Relaxed surfaces of TiSi17N24 (Pm)

Miller indices refer to the conventional cell with roughly a = 13.2 Å, b = 2.9 Å, c = 13.2 Å, beta = 120.0°. A slab's termination, or an adsorbate's site, needn't be the most stable one. Unless it was free, the lattice is the bulk crystal's, which may come from another functional.

A (001) slab (24 N, 17 Si and 1 Ti atoms), relaxed in r2SCAN with the first 18 atoms held:
42
Lattice="2.9184 0 0 0 13.2848 0 0 0 26.1737" pbc="T T F"
Si 0 9.299 11.034
N 1.459 2.297 11.211
N 0 10.996 11.323
Si 1.459 4.017 11.413
N 0 4.505 12.216
N 0 0.218 12.552
Si 1.459 1.191 12.55
N 0 8.554 12.605
Si 0 11.77 12.856
Si 1.459 8.132 13.448
Si 0 5.471 13.654
N 1.459 6.413 13.658
N 1.459 11.354 13.71
N 1.459 2.182 13.981
Si 0 2.68 14.796
N 0 4.402 15.009
N 1.459 8.837 15.03
Si 1.459 10.557 15.255
N 1.459 8.082 7.571
N 0 5.531 7.686
Si 1.459 6.51 7.682
Si 1.459 9.443 8.545
N 0 10.462 8.508
N 0 2.483 8.813
Si 0 4.242 8.92
N 1.459 0.003 9.496
Si 1.459 1.745 9.53
Ti 0 12.048 9.685
N 1.459 4.621 9.777
N 1.459 8.873 10.223
N 0 10.978 16.053
N 0 2.097 16.436
Si 1.459 7.903 16.536
Si 0 5.021 16.675
N 0 6.836 16.686
Si 1.459 2.452 17.292
N 1.459 4.261 17.392
N 1.459 9.294 17.708
Si 0 10.343 17.701
N 1.459 1.039 18.447
Si 0 0.04 18.483
N 0 11.745 18.644

A (100) slab (24 N, 17 Si and 1 Ti atoms), relaxed in r2SCAN with the first 18 atoms held:
42
Lattice="2.9184 0 0 0 13.2738 0 0 0 26.1978" pbc="T T F"
Si 1.459 9.36 10.93
N 0 2.23 11.118
N 1.459 11.087 11.088
Si 0 3.94 11.356
N 1.459 4.412 12.171
N 1.459 0.268 12.52
Si 0 1.208 12.517
N 1.459 8.624 12.511
Si 1.459 11.814 12.656
Si 0 8.135 13.336
Si 1.459 5.462 13.548
N 0 6.402 13.487
N 0 11.372 13.458
N 0 2.213 13.945
Si 1.459 2.725 14.756
N 0 8.742 14.947
N 1.459 4.452 14.956
Ti 0 10.63 15.208
N 0 8.142 7.536
N 1.459 5.566 7.695
Si 0 6.561 7.674
N 1.459 10.591 8.438
Si 0 9.544 8.472
N 1.459 2.366 8.746
Si 1.459 4.171 8.86
N 0 13.068 9.434
Si 0 1.606 9.458
Si 1.459 11.999 9.582
N 0 4.534 9.717
N 0 8.925 10.134
N 1.459 11.23 16.163
N 1.459 2.126 16.393
Si 0 7.9 16.474
Si 1.459 5.04 16.63
N 1.459 6.848 16.67
Si 0 2.467 17.248
N 0 4.278 17.343
N 0 9.358 17.596
Si 1.459 10.415 17.71
N 0 1.044 18.407
Si 1.459 0.046 18.49
N 1.459 11.745 18.753
